Relaxed point defects in HgGeF6 (R-3)

Each is one defect in a periodic cell, named by the atoms that it adds and removes. Nearby atoms may have rearranged, and its site needn't be the most stable one. Unless it was free, the lattice is the bulk crystal's, which may come from another functional.

One Hg vacancy (F114Ge19Hg18, charge -2), relaxed in r2SCAN:
151
Lattice="7.6562 10.3141 4.7478 12.7603 -1.4734 -4.7478 -5.1041 11.7875 -4.7478" pbc="T T T"
F 8.765 8.659 -8.159
F 5.675 10.188 -8.154
F 8.543 12.101 -8.153
Ge 10.174 8.815 -7.146
Ge 5.103 8.889 -7.144
Ge 7.699 13.244 -7.145
F 4.449 7.542 -6.071
F 11.665 8.922 -6.07
F 6.857 14.483 -6.072
F 9.116 4.469 -6.044
F 6.821 5.621 -6.039
F 9.603 7.464 -6.035
F 6.542 8.972 -6.023
F 9.381 10.022 -6.028
F 4.215 10.057 -6.034
F 12.144 11.938 -6.038
F 1.866 11.976 -6.044
F 7.047 11.955 -6.028
F 4.012 13.389 -6.041
F 9.15 13.427 -6.03
F 11.996 14.503 -6.04
Hg 10.245 2.874 -4.763
Hg 2.583 7.378 -4.775
Hg 7.666 7.399 -4.812
Hg 12.74 7.389 -4.774
Hg -0.081 11.797 -4.763
Hg 5.126 11.768 -4.81
Hg 10.179 11.781 -4.813
Hg 7.649 16.179 -4.774
Hg 12.813 16.28 -4.76
F 8.472 0.265 -3.387
F 6.179 1.395 -3.407
F 11.259 1.414 -3.359
F 8.315 2.818 -3.409
F 13.4 2.875 -3.398
F 5.913 4.661 -3.408
F 10.991 4.669 -3.449
F 3.629 5.81 -3.417
F 8.709 5.838 -3.42
F 13.795 5.82 -3.436
F 0.696 7.248 -3.438
F 5.775 7.216 -3.437
F 10.861 7.236 -3.417
F -1.656 9.063 -3.4
F 3.387 9.081 -3.417
F 8.476 9.081 -3.421
F 13.573 9.079 -3.417
F 6.177 10.226 -3.419
F 11.283 10.238 -3.436
F 1.099 10.252 -3.447
F -1.849 11.649 -3.355
F 3.252 11.644 -3.419
F 8.318 11.643 -3.421
F 13.427 11.633 -3.406
F 0.835 13.496 -3.408
F 5.913 13.496 -3.437
F 11.009 13.465 -3.421
F 16.122 13.493 -3.406
F -1.452 14.641 -3.382
F 8.723 14.632 -3.416
F 13.823 14.634 -3.408
F 3.632 14.655 -3.407
F 10.881 16.027 -3.449
F 15.955 16.044 -3.386
F 0.673 16.058 -3.405
F 5.769 16.059 -3.417
F 8.48 17.879 -3.438
F 13.57 17.884 -3.352
F 11.236 19.01 -3.402
Ge 7.649 1.503 -2.353
Ge 0.022 5.918 -2.4
Ge 5.106 5.911 -2.367
Ge 10.196 5.904 -2.384
Ge 15.284 5.901 -2.398
Ge 2.567 10.322 -2.384
Ge 7.657 10.316 -2.377
Ge 12.748 10.309 -2.366
Ge 5.118 14.729 -2.366
Ge 10.209 14.72 -2.385
Ge 15.294 14.713 -2.352
Ge 7.667 19.129 -2.4
Ge 0.033 14.731 -2.35
F 4.082 1.62 -1.35
F 1.748 2.748 -1.393
F -0.64 4.586 -1.367
F 16.767 5.991 -1.366
F 17.173 8.978 -1.397
F 4.056 19.22 -1.398
F 6.845 20.368 -1.367
F 6.834 2.751 -1.313
F 4.435 4.604 -1.302
F 9.544 4.574 -1.335
F 14.643 4.574 -1.344
F 1.493 5.997 -1.343
F 6.592 6.001 -1.336
F 11.681 5.978 -1.343
F -0.806 7.136 -1.344
F 9.4 7.137 -1.315
F 14.481 7.136 -1.341
F 4.304 7.166 -1.332
F 1.89 8.998 -1.343
F 6.997 8.989 -1.334
F 12.061 8.988 -1.331
F 4.033 10.395 -1.315
F 9.138 10.407 -1.334
F 14.216 10.378 -1.303
F 1.741 11.551 -1.333
F 6.84 11.554 -1.334
F 11.929 11.551 -1.333
F 16.982 11.562 -1.347
F 4.453 13.397 -1.334
F 9.54 13.415 -1.315
F 14.622 13.384 -1.311
F 1.521 14.809 -1.312
F 6.606 14.795 -1.332
F 11.687 14.82 -1.336
F 4.324 15.965 -1.302
F 9.403 15.97 -1.343
F 1.916 17.759 -1.35
F 6.999 17.815 -1.343
F 9.136 19.236 -1.345
Hg 2.504 4.354 0.012
Hg 7.663 4.452 0.022
Hg 15.402 8.834 0.01
Hg 2.578 13.239 0.025
Hg 12.731 13.253 0.024
Hg 5.07 17.763 0.011
Hg 5.135 8.847 0.059
Hg 10.186 8.865 0.06
Hg 7.649 13.235 0.059
F 3.321 6.128 1.293
F 8.454 6.148 1.32
F 6.16 7.202 1.281
F 11.305 7.244 1.287
F 3.172 8.693 1.289
F 8.261 8.676 1.271
F 13.453 8.654 1.292
F 5.935 10.607 1.269
F 11.097 10.577 1.281
F 3.651 11.706 1.324
F 8.772 11.664 1.276
F 10.866 13.092 1.322
F 5.712 13.165 1.281
F 8.496 15.011 1.287
F 6.201 16.166 1.292
Ge 7.614 7.388 2.392
Ge 10.212 11.744 2.395
Ge 5.148 11.812 2.394
F 6.772 8.532 3.401
F 9.641 10.444 3.403
F 6.563 11.964 3.397
